Relaxed point defects in CoSi (P213)

Each is one defect in a periodic cell, named by the atoms that it adds and removes. Nearby atoms may have rearranged, and its site needn't be the most stable one. Unless it was free, the lattice is the bulk crystal's, which may come from another functional.

One interstitial C atom (CCo32Si32), relaxed in PBEsol with the lattice free:
65
Lattice="8.8104 -0.0226 -0.0226 -0.0226 8.8104 0.0226 8.7651 8.8104 8.8104" pbc="T T T"
Si 2.708 3.955 0.285
Si 6.955 3.98 0.401
Si 2.607 8.362 0.394
Si 6.994 8.382 0.412
Co 4.846 4.853 0.455
Co 9.194 4.891 0.503
Co 0.439 9.227 0.48
Co 4.853 9.238 0.464
C 1.092 3.304 1.102
Co 3.98 2.66 1.732
Co 3.93 7.064 1.746
Co 8.321 7.064 1.744
Co 8.293 2.705 1.788
Si 6.168 6.199 1.791
Si 1.77 6.252 1.801
Si 1.886 10.498 1.775
Si 6.147 10.578 1.806
Si 3.974 4.824 2.611
Si 3.994 9.208 2.637
Si 8.371 9.21 2.622
Co 6.12 3.946 2.661
Co 10.479 3.99 2.689
Si 8.307 4.877 2.675
Co 6.127 8.344 2.666
Co 10.527 8.338 2.651
Co 11.446 6.129 3.924
Co 7.035 10.548 3.949
Co 11.428 10.549 3.916
Co 7.012 6.172 3.97
Si 4.784 7.021 3.998
Si 9.191 7.016 3.997
Si 4.78 11.424 4.011
Si 9.181 11.414 4.05
Si 6.984 8.4 4.819
Si 11.396 8.385 4.798
Si 6.962 12.804 4.837
Si 11.393 12.795 4.835
Co 4.84 4.868 4.855
Co 9.238 4.863 4.862
Co 4.835 9.269 4.864
Co 9.236 9.254 4.862
Co 12.726 7.043 6.125
Co 8.316 7.057 6.142
Co 12.734 11.454 6.129
Si 10.57 6.19 6.18
Si 14.974 6.177 6.175
Si 6.162 10.598 6.205
Si 10.588 10.577 6.16
Co 8.308 11.468 6.158
Co 10.518 8.331 7.036
Co 14.928 8.327 7.044
Si 8.345 9.19 7.006
Si 12.786 9.185 6.983
Co 10.502 12.745 7.025
Si 8.338 13.624 7.031
Si 12.764 13.627 6.988
Co 14.908 12.736 7.052
Co 11.491 10.481 8.279
Co 15.854 10.544 8.347
Si 9.207 11.298 8.296
Co 15.82 14.937 8.346
Si 13.61 11.384 8.375
Co 11.4 14.929 8.365
Si 9.154 15.847 8.399
Si 13.564 15.81 8.396
